Relaxed surfaces of MgZrIr2Sb2 (P-4m2)

Miller indices refer to the conventional cell with roughly a = 4.4 Å, c = 12.7 Å. A slab's termination, or an adsorbate's site, needn't be the most stable one. Unless it was free, the lattice is the bulk crystal's, which may come from another functional.

A (001) slab (8 Ir, 4 Mg, 8 Sb and 4 Zr atoms), relaxed in r2SCAN:
24
Lattice="6.2991 0 0 0 6.2991 0 0 0 27.5195" pbc="T T F"
Ir 0 0 7.73
Sb 4.779 1.52 9.071
Mg 1.565 1.565 9.074
Mg 4.734 4.734 9.074
Sb 1.52 4.779 9.071
Ir 3.15 0 10.618
Ir 0 3.15 10.618
Sb 1.578 1.578 12.158
Zr 4.722 1.577 12.176
Zr 1.577 4.722 12.176
Sb 4.721 4.721 12.158
Ir 0 0 13.759
Ir 3.15 3.15 13.76
Zr 1.573 1.573 15.344
Zr 4.726 4.726 15.344
Sb 4.728 1.571 15.361
Sb 1.571 4.728 15.361
Ir 3.15 0 16.902
Ir 0 3.15 16.902
Sb 1.629 1.629 18.448
Mg 4.715 1.584 18.446
Mg 1.584 4.715 18.446
Sb 4.67 4.67 18.448
Ir 3.15 3.15 19.79

A (001) slab (4 Ir, 2 Mg, 4 Sb and 2 Zr atoms), relaxed in r2SCAN with the first 6 atoms held:
12
Lattice="4.4541 0 0 0 4.4541 0 0 0 25.9686" pbc="T T F"
Sb 2.227 0 10.612
Mg 0 2.227 10.672
Ir 2.227 2.227 12.223
Sb 0 2.227 13.745
Zr 2.227 0 13.759
Ir 0 0 15.346
Mg 2.227 0 7.592
Sb 0 2.227 7.593
Ir 0 0 8.991
Zr 0 2.227 16.916
Sb 2.227 0 16.955
Ir 2.227 2.227 18.268

A (102) slab (12 Ir, 6 Mg, 12 Sb and 6 Zr atoms), relaxed in r2SCAN with the first 12 atoms held:
36
Lattice="4.4541 0 0 0 15.3654 0 0 0 24.1083" pbc="T T F"
Sb 2.227 1.213 11.131
Sb 0 12.735 11.129
Sb 0 5.114 11.173
Sb 2.227 8.957 11.174
Ir 0 2.518 12.059
Ir 2.227 6.353 12.055
Ir 0 10.201 12.059
Ir 2.227 14.048 12.063
Zr 2.227 3.811 12.979
Mg 0 7.617 12.954
Mg 2.227 11.493 12.978
Zr 0 15.299 12.953
Sb 2.227 3.826 7.62
Sb 0 7.716 7.644
Sb 0 15.242 7.715
Sb 2.227 11.498 7.753
Ir 2.227 1.27 8.439
Ir 0 12.703 8.447
Ir 0 5.116 8.462
Ir 2.227 8.891 8.485
Zr 0 2.531 9.306
Zr 2.227 6.395 9.355
Mg 0 10.158 9.397
Mg 2.227 14.047 9.373
Sb 0 2.483 14.812
Sb 0 10.184 14.819
Sb 2.227 14.046 14.763
Sb 2.227 6.364 14.866
Ir 0 7.62 15.524
Ir 2.227 3.678 15.609
Ir 2.227 11.56 15.643
Ir 0 15.289 15.72
Mg 0 5.035 16.416
Mg 2.227 8.937 16.352
Zr 0 12.752 16.53
Zr 2.227 1.197 16.565
